Relaxed crystal structures

LiB2PS2 (I-4m2), relaxed in r2SCAN+rVV10:
{"group": "I-4m2", "cell": {"a": 3.237, "c": 15.694}, "sites": [["P", "2a", 0, 0, 0], ["B", "4f", 0, 0.5, 0.0716], ["S", "4e", 0, 0, 0.3568], ["Li", "2d", 0, 0.5, 0.75]]}

BPSe4 (I-4), relaxed in r2SCAN+rVV10:
{"group": "I-4", "cell": {"a": 5.628, "c": 8.539}, "sites": [["P", "2a", 0, 0, 0], ["B", "2c", 0, 0.5, 0.25], ["Se", "8g", 0.2175, 0.2663, 0.1319]]}

BPSe2S2 (C2), relaxed in r2SCAN+rVV10:
{"group": "I2", "cell": {"a": 5.573, "b": 8.31, "c": 5.344, "beta": 89.3}, "sites": [["P", "2a", 0, 0, 0], ["B", "2b", 0.5, 0.261, 0], ["Se", "4c", 0.2643, 0.134, 0.2273], ["S", "4c", 0.8002, 0.8727, 0.2663]]}

BPSe2S2 (P1), relaxed in r2SCAN+rVV10:
{"group": "P1", "cell": {"a": 5.683, "b": 5.544, "c": 5.475, "alpha": 61.93, "beta": 117.92, "gamma": 121.59}, "sites": [["B", "1a", 0.767, 0.2671, 0.236], ["P", "1a", 0, 0, 0], ["Se", "1a", 0.3984, 0.137, 0.9019], ["Se", "1a", 0.6538, 0.9176, 0.5913], ["S", "1a", 0.0809, 0.3402, 0.1284], ["S", "1a", 0.8708, 0.6104, 0.3269]]}

BPSe2S2 (P-4), relaxed in r2SCAN+rVV10:
{"group": "P-4", "cell": {"a": 5.438, "c": 8.333}, "sites": [["B", "1a", 0, 0, 0], ["B", "1d", 0.5, 0.5, 0.5], ["P", "2g", 0, 0.5, 0.7359], ["Se", "4h", 0.2267, 0.7683, 0.8733], ["S", "4h", 0.2624, 0.2974, 0.6118]]}

BPSe2S2 (C2), relaxed in r2SCAN+rVV10:
{"group": "I2", "cell": {"a": 8.67, "b": 5.441, "c": 5.972, "beta": 90.8}, "sites": [["B", "2a", 0, 0, 0], ["P", "2a", 0, 0.4824, 0], ["S", "4c", 0.1174, 0.2231, 0.1857], ["Se", "4c", 0.8777, 0.7576, 0.2019]]}
